Relaxed crystal structures

Rh3TlPbS2 (R-3m), relaxed in r2SCAN:
{"group": "R-3m", "cell": {"a": 5.727, "c": 14.016}, "sites": [["Rh", "9d", 0.5, 0, 0.5], ["Tl", "3b", 0, 0, 0.5], ["Pb", "3a", 0, 0, 0], ["S", "6c", 0, 0, 0.2806]]}

Pd3Pb2S2 (R-3m), relaxed in PBEsol:
{"group": "R-3m", "cell": {"a": 5.949, "c": 13.786}, "sites": [["Pd", "9d", 0.5, 0, 0.5], ["Pb", "3b", 0, 0, 0.5], ["Pb", "3a", 0, 0, 0], ["S", "6c", 0, 0, 0.2811]]}

Pd3PbSbS2 (R-3m), relaxed in r2SCAN:
{"group": "R-3m", "cell": {"a": 6.251, "c": 13.019}, "sites": [["Pd", "9d", 0.5, 0, 0.5], ["Pb", "3b", 0, 0, 0.5], ["Sb", "3a", 0, 0, 0], ["S", "6c", 0, 0, 0.2784]]}

Au3Pb2P2 (R-3m), relaxed in r2SCAN:
{"group": "R-3m", "cell": {"a": 6.433, "c": 13.94}, "sites": [["Au", "9d", 0.5, 0, 0.5], ["Pb", "3b", 0, 0, 0.5], ["Pb", "3a", 0, 0, 0], ["P", "6c", 0, 0, 0.2774]]}

Pd3PbBiS2 (R-3m), relaxed in r2SCAN:
{"group": "R-3m", "cell": {"a": 6.073, "c": 13.585}, "sites": [["Pd", "9d", 0.5, 0, 0.5], ["Bi", "3b", 0, 0, 0.5], ["Pb", "3a", 0, 0, 0], ["S", "6c", 0, 0, 0.2832]]}

Pt3PbBiS2 (R-3m), relaxed in r2SCAN:
{"group": "R-3m", "cell": {"a": 6.435, "c": 13.071}, "sites": [["Pt", "9d", 0.5, 0, 0.5], ["Pb", "3b", 0, 0, 0.5], ["Bi", "3a", 0, 0, 0], ["S", "6c", 0, 0, 0.2721]]}

Pt3Pb2S2 (R-3m), relaxed in r2SCAN:
{"group": "R-3m", "cell": {"a": 6.249, "c": 13.575}, "sites": [["Pt", "9d", 0.5, 0, 0.5], ["Pb", "3b", 0, 0, 0.5], ["Pb", "3a", 0, 0, 0], ["S", "6c", 0, 0, 0.2747]]}

KPt3PbS2 (R-3m), relaxed in PBEsol:
{"group": "R-3m", "cell": {"a": 6.159, "c": 13.793}, "sites": [["Pt", "9d", 0.5, 0, 0.5], ["K", "3b", 0, 0, 0.5], ["Pb", "3a", 0, 0, 0], ["S", "6c", 0, 0, 0.2738]]}
